Relaxed crystal structures

Ag2Zn2F7 (Fd-3m), relaxed in r2SCAN:
{"group": "Fd-3m", "origin": 2, "cell": {"a": 10.376}, "sites": [["Ag", "16c", 0, 0, 0], ["Zn", "16d", 0.5, 0.5, 0.5], ["F", "8a", 0.125, 0.125, 0.125], ["F", "48f", 0.4188, 0.125, 0.125]]}

Tl2Mn2O7 (Fd-3m), relaxed in HSE06:
{"group": "Fd-3m", "origin": 2, "cell": {"a": 9.857}, "sites": [["Tl", "16c", 0, 0, 0], ["Mn", "16d", 0.5, 0.5, 0.5], ["O", "8a", 0.125, 0.125, 0.125], ["O", "48f", 0.4248, 0.125, 0.125]]}

Er2Mn2O7 (Fd-3m), relaxed in r2SCAN:
{"group": "Fd-3m", "origin": 2, "cell": {"a": 9.836}, "sites": [["Er", "16c", 0, 0, 0], ["Mn", "16d", 0.5, 0.5, 0.5], ["O", "8a", 0.125, 0.125, 0.125], ["O", "48f", 0.4209, 0.125, 0.125]]}

Eu2Mo2O7 (Fd-3m), relaxed in r2SCAN:
{"group": "Fd-3m", "origin": 2, "cell": {"a": 10.452}, "sites": [["Eu", "16c", 0, 0, 0], ["Mo", "16d", 0.5, 0.5, 0.5], ["O", "8a", 0.125, 0.125, 0.125], ["O", "48f", 0.4284, 0.125, 0.125]]}

Gd2Sn2O7 (Fd-3m), relaxed in r2SCAN:
{"group": "Fd-3m", "origin": 2, "cell": {"a": 10.483}, "sites": [["Gd", "16c", 0, 0, 0], ["Sn", "16d", 0.5, 0.5, 0.5], ["O", "8a", 0.125, 0.125, 0.125], ["O", "48f", 0.4144, 0.125, 0.125]]}

Cu2Hg2SF6 (Fd-3m), relaxed in r2SCAN:
{"group": "Fd-3m", "origin": 2, "cell": {"a": 10.738}, "sites": [["Cu", "16c", 0, 0, 0], ["Hg", "16d", 0.5, 0.5, 0.5], ["S", "8b", 0.375, 0.375, 0.375], ["F", "48f", 0.3174, 0.125, 0.125]]}

Hg2Ni2SF6 (Fd-3m), relaxed in r2SCAN:
{"group": "Fd-3m", "origin": 2, "cell": {"a": 10.715}, "sites": [["Hg", "16c", 0, 0, 0], ["Ni", "16d", 0.5, 0.5, 0.5], ["S", "8a", 0.125, 0.125, 0.125], ["F", "48f", 0.4317, 0.125, 0.125]]}
